Relaxed structures from a DFT study of Mo(PhEt) adsorbed on Mo(111)

They can include metastable forms and reference structures, such as a clean host or a free molecule. Learned potentials proposed many of the starting structures, and made any amorphous part.

A slab (C8H10Mo85), relaxed in rev-vdW-DF2 with the first 42 atoms held:
103
Lattice="11.7814 0 0 -5.8907 10.203 0 0 0 27.5" pbc="T T F"
Mo 9.257 0.486 6
Mo 1.683 1.943 6
Mo 5.891 3.401 6
Mo -1.683 4.859 6
Mo 2.525 6.316 6
Mo 6.732 7.774 6
Mo -0.841 9.231 6
Mo 6.732 0.972 6.909
Mo -0.841 2.429 6.909
Mo 3.366 3.887 6.909
Mo 7.574 5.344 6.909
Mo 0 6.802 6.909
Mo 4.208 8.26 6.909
Mo -3.366 9.717 6.909
Mo 0 0 7.818
Mo 4.208 1.458 7.818
Mo 8.415 2.915 7.818
Mo 0.842 4.373 7.818
Mo 5.049 5.83 7.818
Mo -2.525 7.288 7.818
Mo 1.683 8.745 7.818
Mo 9.257 0.486 8.727
Mo 1.683 1.943 8.727
Mo 5.891 3.401 8.727
Mo -1.683 4.859 8.727
Mo 2.525 6.316 8.727
Mo 6.732 7.774 8.727
Mo -0.841 9.231 8.727
Mo 6.732 0.972 9.636
Mo -0.841 2.429 9.636
Mo 3.366 3.887 9.636
Mo 7.574 5.344 9.636
Mo 0 6.802 9.636
Mo 4.208 8.26 9.636
Mo -3.366 9.717 9.636
Mo 0 0 10.545
Mo 4.208 1.458 10.545
Mo 8.415 2.915 10.545
Mo 0.842 4.373 10.545
Mo 5.049 5.83 10.545
Mo -2.525 7.288 10.545
Mo 1.683 8.745 10.545
Mo 9.257 0.488 11.465
Mo 1.685 1.948 11.475
Mo 5.885 3.401 11.476
Mo -1.684 4.861 11.468
Mo 2.526 6.308 11.454
Mo 6.73 7.771 11.469
Mo -0.841 9.235 11.459
Mo 6.73 0.974 12.387
Mo -0.843 2.427 12.391
Mo 3.364 3.891 12.396
Mo 7.568 5.338 12.394
Mo -0.015 6.793 12.367
Mo 4.216 8.265 12.378
Mo -3.365 9.717 12.385
Mo 4.183 1.483 13.303
Mo 8.419 2.918 13.293
Mo 0.862 4.372 13.312
Mo 5.024 5.818 13.316
Mo -2.533 7.287 13.288
Mo 1.679 8.742 13.295
Mo 5.89 10.192 13.294
Mo 2.509 6.349 14.125
Mo 1.667 1.952 14.241
Mo 5.885 3.389 14.244
Mo -0.828 9.219 14.232
Mo 9.247 0.487 14.262
Mo -1.675 4.85 14.259
Mo 6.727 7.749 14.255
Mo 6.709 0.997 15.016
Mo -0.836 2.416 15.021
Mo 7.581 5.325 15.015
Mo -0.045 6.811 15.037
Mo 4.218 8.289 15.046
Mo -3.365 9.716 15.012
Mo 3.364 3.861 15.221
Mo 8.427 2.928 15.742
Mo 4.232 1.319 15.795
Mo -2.528 7.298 15.756
Mo 1.666 8.738 15.838
Mo 5.882 10.19 15.755
Mo 0.789 4.426 15.896
Mo 5.028 5.91 15.908
Mo 2.449 6.45 16.63
C 3.609 3.132 17.321
C 2.198 3.42 17.548
C 4.561 4.22 17.52
H 1.542 2.547 17.642
H 5.608 3.911 17.618
H 3.954 2.128 17.717
H 6.04 6.541 17.907
C 1.801 4.659 18.194
C 4.162 5.472 18.164
C 2.802 5.609 18.622
H 0.832 4.69 18.702
C 5.295 6.317 18.724
H 4.294 8.245 18.695
H 5.883 5.693 19.425
H 2.55 6.346 19.388
C 4.901 7.633 19.381
H 5.8 8.21 19.642
H 4.329 7.468 20.305

A slab (C8H10Mo85), relaxed in rev-vdW-DF2 with the first 42 atoms held:
103
Lattice="11.7814 0 0 -5.8907 10.203 0 0 0 27.5" pbc="T T F"
Mo 9.257 0.486 6
Mo 1.683 1.943 6
Mo 5.891 3.401 6
Mo -1.683 4.859 6
Mo 2.525 6.316 6
Mo 6.732 7.774 6
Mo -0.841 9.231 6
Mo 6.732 0.972 6.909
Mo -0.841 2.429 6.909
Mo 3.366 3.887 6.909
Mo 7.574 5.344 6.909
Mo 0 6.802 6.909
Mo 4.208 8.26 6.909
Mo -3.366 9.717 6.909
Mo 0 0 7.818
Mo 4.208 1.458 7.818
Mo 8.415 2.915 7.818
Mo 0.842 4.373 7.818
Mo 5.049 5.83 7.818
Mo -2.525 7.288 7.818
Mo 1.683 8.745 7.818
Mo 9.257 0.486 8.727
Mo 1.683 1.943 8.727
Mo 5.891 3.401 8.727
Mo -1.683 4.859 8.727
Mo 2.525 6.316 8.727
Mo 6.732 7.774 8.727
Mo -0.841 9.231 8.727
Mo 6.732 0.972 9.636
Mo -0.841 2.429 9.636
Mo 3.366 3.887 9.636
Mo 7.574 5.344 9.636
Mo 0 6.802 9.636
Mo 4.208 8.26 9.636
Mo -3.366 9.717 9.636
Mo 0 0 10.545
Mo 4.208 1.458 10.545
Mo 8.415 2.915 10.545
Mo 0.842 4.373 10.545
Mo 5.049 5.83 10.545
Mo -2.525 7.288 10.545
Mo 1.683 8.745 10.545
Mo 9.257 0.484 11.466
Mo 1.684 1.946 11.467
Mo 5.891 3.401 11.469
Mo -1.683 4.861 11.466
Mo 2.523 6.318 11.471
Mo 6.732 7.775 11.47
Mo -0.844 9.232 11.455
Mo 6.737 0.973 12.399
Mo -0.843 2.425 12.394
Mo 3.365 3.886 12.4
Mo 7.569 5.339 12.399
Mo 0.004 6.789 12.398
Mo 4.211 8.253 12.399
Mo -3.377 9.714 12.397
Mo 0.003 0.004 13.289
Mo 4.204 1.456 13.29
Mo 8.411 2.907 13.285
Mo 0.829 4.373 13.288
Mo 5.045 5.829 13.287
Mo -2.531 7.285 13.29
Mo 1.679 8.742 13.29
Mo -0.846 9.226 14.194
Mo 9.258 0.472 14.294
Mo 1.683 1.952 14.3
Mo 5.883 3.407 14.308
Mo -1.701 4.856 14.298
Mo 2.525 6.305 14.311
Mo 6.716 7.771 14.309
Mo 6.734 0.969 15.037
Mo -0.851 2.427 15.02
Mo 3.356 3.902 15.03
Mo 7.554 5.324 15.028
Mo 4.223 8.257 15.028
Mo -3.375 9.716 15.046
Mo -0.006 6.791 15.05
Mo -0.009 0.015 15.749
Mo 8.424 2.911 15.749
Mo 0.824 4.356 15.748
Mo 5.042 5.831 15.745
Mo 4.19 1.469 15.775
Mo -2.543 7.276 15.778
Mo 1.694 8.733 15.777
Mo -0.839 9.234 16.794
H 6.613 2.112 18.337
H 7.935 0.935 18.353
H -0.064 6.838 18.623
C -0.41 7.871 18.646
C -1.805 8.154 18.623
C -2.246 9.507 18.643
H -3.312 9.732 18.617
C 5.995 0.093 18.686
C 4.594 0.364 18.654
H 4.247 1.402 18.707
H -2.532 7.338 18.654
H 1.605 8.711 18.715
C 0.534 8.935 18.659
C 6.989 1.21 18.853
C 7.248 1.522 20.333
H 7.976 2.34 20.432
H 6.321 1.826 20.841
H 7.648 0.643 20.858

A slab (C8H10Mo85), relaxed in rev-vdW-DF2 with the first 42 atoms held:
103
Lattice="11.7814 0 0 -5.8907 10.203 0 0 0 27.5" pbc="T T F"
Mo 9.257 0.486 6
Mo 1.683 1.943 6
Mo 5.891 3.401 6
Mo -1.683 4.859 6
Mo 2.525 6.316 6
Mo 6.732 7.774 6
Mo -0.841 9.231 6
Mo 6.732 0.972 6.909
Mo -0.841 2.429 6.909
Mo 3.366 3.887 6.909
Mo 7.574 5.344 6.909
Mo 0 6.802 6.909
Mo 4.208 8.26 6.909
Mo -3.366 9.717 6.909
Mo 0 0 7.818
Mo 4.208 1.458 7.818
Mo 8.415 2.915 7.818
Mo 0.842 4.373 7.818
Mo 5.049 5.83 7.818
Mo -2.525 7.288 7.818
Mo 1.683 8.745 7.818
Mo 9.257 0.486 8.727
Mo 1.683 1.943 8.727
Mo 5.891 3.401 8.727
Mo -1.683 4.859 8.727
Mo 2.525 6.316 8.727
Mo 6.732 7.774 8.727
Mo -0.841 9.231 8.727
Mo 6.732 0.972 9.636
Mo -0.841 2.429 9.636
Mo 3.366 3.887 9.636
Mo 7.574 5.344 9.636
Mo 0 6.802 9.636
Mo 4.208 8.26 9.636
Mo -3.366 9.717 9.636
Mo 0 0 10.545
Mo 4.208 1.458 10.545
Mo 8.415 2.915 10.545
Mo 0.842 4.373 10.545
Mo 5.049 5.83 10.545
Mo -2.525 7.288 10.545
Mo 1.683 8.745 10.545
Mo 9.255 0.484 11.469
Mo 1.683 1.947 11.459
Mo 5.891 3.404 11.465
Mo -1.681 4.864 11.475
Mo 2.519 6.316 11.476
Mo 6.731 7.776 11.468
Mo -0.84 9.223 11.455
Mo 6.74 0.977 12.376
Mo -0.841 2.429 12.384
Mo 3.364 3.889 12.387
Mo 7.572 5.343 12.391
Mo -0.002 6.806 12.396
Mo 4.202 8.253 12.393
Mo -3.381 9.708 12.367
Mo 4.204 1.454 13.295
Mo 8.414 2.904 13.293
Mo 0.817 4.398 13.303
Mo 5.053 5.833 13.293
Mo -2.505 7.287 13.312
Mo 1.659 8.733 13.317
Mo 5.883 10.202 13.289
Mo -0.858 9.264 14.124
Mo 1.697 1.931 14.232
Mo -1.7 4.867 14.24
Mo 2.519 6.304 14.244
Mo 9.252 0.461 14.254
Mo 5.881 3.402 14.261
Mo 6.74 7.765 14.26
Mo 6.742 1.001 15.046
Mo -0.84 2.428 15.011
Mo 3.343 3.912 15.016
Mo 7.58 5.331 15.021
Mo 4.214 8.241 15.017
Mo -3.41 9.727 15.038
Mo -0.002 6.776 15.22
Mo 5.06 5.843 15.743
Mo -0.004 0.011 15.757
Mo 4.192 1.449 15.839
Mo 8.406 2.902 15.756
Mo 0.865 4.233 15.794
Mo -2.577 7.341 15.897
Mo 1.668 8.828 15.903
Mo -0.911 9.363 16.63
C 0.239 6.044 17.317
C -1.172 6.33 17.549
C 1.191 7.131 17.515
H -1.827 5.457 17.646
H 2.24 6.824 17.592
H 0.584 5.039 17.712
H 2.67 9.482 18.012
C -1.572 7.57 18.193
C 0.794 8.379 18.16
C -0.568 8.519 18.619
H -2.54 7.601 18.701
C 1.888 9.231 18.775
H 1.462 10.201 19.076
H -0.803 9.252 19.396
H 3.081 7.615 19.645
C 2.593 8.551 19.955
H 3.365 9.21 20.377
H 1.87 8.309 20.749

A slab (C8H10Mo85), relaxed in rev-vdW-DF2 with the first 42 atoms held:
103
Lattice="11.7814 0 0 -5.8907 10.203 0 0 0 27.5" pbc="T T F"
Mo 9.257 0.486 6
Mo 1.683 1.943 6
Mo 5.891 3.401 6
Mo -1.683 4.859 6
Mo 2.525 6.316 6
Mo 6.732 7.774 6
Mo -0.841 9.231 6
Mo 6.732 0.972 6.909
Mo -0.841 2.429 6.909
Mo 3.366 3.887 6.909
Mo 7.574 5.344 6.909
Mo 0 6.802 6.909
Mo 4.208 8.26 6.909
Mo -3.366 9.717 6.909
Mo 0 0 7.818
Mo 4.208 1.458 7.818
Mo 8.415 2.915 7.818
Mo 0.842 4.373 7.818
Mo 5.049 5.83 7.818
Mo -2.525 7.288 7.818
Mo 1.683 8.745 7.818
Mo 9.257 0.486 8.727
Mo 1.683 1.943 8.727
Mo 5.891 3.401 8.727
Mo -1.683 4.859 8.727
Mo 2.525 6.316 8.727
Mo 6.732 7.774 8.727
Mo -0.841 9.231 8.727
Mo 6.732 0.972 9.636
Mo -0.841 2.429 9.636
Mo 3.366 3.887 9.636
Mo 7.574 5.344 9.636
Mo 0 6.802 9.636
Mo 4.208 8.26 9.636
Mo -3.366 9.717 9.636
Mo 0 0 10.545
Mo 4.208 1.458 10.545
Mo 8.415 2.915 10.545
Mo 0.842 4.373 10.545
Mo 5.049 5.83 10.545
Mo -2.525 7.288 10.545
Mo 1.683 8.745 10.545
Mo 9.256 0.487 11.466
Mo 1.681 1.946 11.47
Mo 5.891 3.403 11.469
Mo -1.685 4.86 11.457
Mo 2.525 6.315 11.466
Mo 6.734 7.776 11.468
Mo -0.842 9.23 11.47
Mo 6.728 0.966 12.398
Mo -0.838 2.416 12.397
Mo 3.369 3.881 12.397
Mo 7.564 5.342 12.398
Mo 0.003 6.803 12.399
Mo 4.207 8.255 12.394
Mo -3.366 9.714 12.402
Mo 11.77 0.001 13.286
Mo 4.203 1.458 13.285
Mo 8.409 2.912 13.291
Mo 0.837 4.372 13.292
Mo 5.054 5.835 13.289
Mo -2.526 7.285 13.29
Mo 1.676 8.735 13.288
Mo -1.688 4.851 14.195
Mo 9.238 0.482 14.297
Mo 1.681 1.94 14.305
Mo 5.874 3.398 14.307
Mo 2.529 6.305 14.292
Mo 6.737 7.782 14.298
Mo -0.851 9.236 14.304
Mo 6.711 0.95 15.027
Mo -0.846 2.418 15.048
Mo 3.382 3.885 15.027
Mo 4.202 8.257 15.02
Mo -3.38 9.741 15.022
Mo 7.568 5.343 15.05
Mo 0 6.8 15.051
Mo 4.197 1.46 15.742
Mo 5.041 5.844 15.748
Mo 1.689 8.736 15.749
Mo 5.873 10.191 15.745
Mo 8.391 2.895 15.777
Mo 0.857 4.365 15.779
Mo -2.536 7.282 15.792
Mo -1.673 4.836 16.796
H -2.055 8.274 18.092
H -3.719 7.622 18.152
C -0.253 4.641 18.642
H 7.641 5.225 18.643
C -0.779 5.963 18.635
C -2.187 6.194 18.63
H -0.098 6.815 18.597
H -0.74 2.514 18.659
H 8.554 2.888 18.724
C -1.139 3.528 18.67
C 9.237 3.74 18.669
H 0.829 4.483 18.681
C 8.721 5.067 18.662
C -2.732 7.595 18.66
H -3.288 9.184 20.041
C -2.891 8.16 20.079
H -1.923 8.183 20.6
H -3.582 7.54 20.669

A slab (C8H10Mo85), relaxed in rev-vdW-DF2 with the first 42 atoms held:
103
Lattice="11.7814 0 0 -5.8907 10.203 0 0 0 27.5" pbc="T T F"
Mo 9.257 0.486 6
Mo 1.683 1.943 6
Mo 5.891 3.401 6
Mo -1.683 4.859 6
Mo 2.525 6.316 6
Mo 6.732 7.774 6
Mo -0.841 9.231 6
Mo 6.732 0.972 6.909
Mo -0.841 2.429 6.909
Mo 3.366 3.887 6.909
Mo 7.574 5.344 6.909
Mo 0 6.802 6.909
Mo 4.208 8.26 6.909
Mo -3.366 9.717 6.909
Mo 0 0 7.818
Mo 4.208 1.458 7.818
Mo 8.415 2.915 7.818
Mo 0.842 4.373 7.818
Mo 5.049 5.83 7.818
Mo -2.525 7.288 7.818
Mo 1.683 8.745 7.818
Mo 9.257 0.486 8.727
Mo 1.683 1.943 8.727
Mo 5.891 3.401 8.727
Mo -1.683 4.859 8.727
Mo 2.525 6.316 8.727
Mo 6.732 7.774 8.727
Mo -0.841 9.231 8.727
Mo 6.732 0.972 9.636
Mo -0.841 2.429 9.636
Mo 3.366 3.887 9.636
Mo 7.574 5.344 9.636
Mo 0 6.802 9.636
Mo 4.208 8.26 9.636
Mo -3.366 9.717 9.636
Mo 0 0 10.545
Mo 4.208 1.458 10.545
Mo 8.415 2.915 10.545
Mo 0.842 4.373 10.545
Mo 5.049 5.83 10.545
Mo -2.525 7.288 10.545
Mo 1.683 8.745 10.545
Mo 9.256 0.487 11.465
Mo 1.689 1.95 11.457
Mo 5.886 3.4 11.47
Mo -1.678 4.855 11.472
Mo 2.528 6.308 11.477
Mo 6.731 7.772 11.463
Mo -0.846 9.232 11.467
Mo 6.733 0.973 12.382
Mo -0.85 2.432 12.386
Mo 3.35 3.877 12.386
Mo 7.568 5.34 12.391
Mo 0.006 6.799 12.385
Mo 4.202 8.25 12.384
Mo -3.358 9.705 12.37
Mo 4.195 1.473 13.303
Mo 8.421 2.917 13.304
Mo 0.858 4.36 13.332
Mo 5.03 5.794 13.311
Mo -2.523 7.272 13.29
Mo 1.672 8.751 13.285
Mo 5.888 10.2 13.295
Mo 1.654 1.927 14.138
Mo 9.246 0.473 14.249
Mo 5.872 3.389 14.244
Mo 2.521 6.313 14.218
Mo 6.726 7.766 14.236
Mo -0.842 9.252 14.233
Mo -1.655 4.854 14.255
Mo 6.732 0.985 15.022
Mo 7.56 5.342 15.018
Mo -0.007 6.821 15.01
Mo 4.191 8.23 15
Mo -3.351 9.662 15.033
Mo -0.864 2.429 15.064
Mo 3.388 3.886 15.223
Mo 1.649 8.781 15.746
Mo 8.419 2.926 15.762
Mo 5.068 5.906 15.8
Mo -2.55 7.284 15.759
Mo -5.874 10.183 15.832
Mo 4.2 1.399 15.888
Mo 0.79 4.341 15.971
Mo 1.622 1.741 16.64
H 0.718 6.067 17.026
C 3.587 4.497 17.432
C 4.254 3.188 17.525
H 2.848 7.335 17.498
H 5.345 3.228 17.586
H 4.226 5.351 17.787
C 2.18 4.564 17.872
C 1.387 5.8 18.026
C 3.593 2.038 18.135
C 2.098 7.114 18.286
H 1.365 7.941 18.338
C 1.554 3.386 18.441
H 4.224 1.237 18.54
C 2.279 2.193 18.704
H 0.587 5.643 18.765
H 0.593 3.52 18.942
H 2.638 7.09 19.246
H 1.88 1.441 19.389
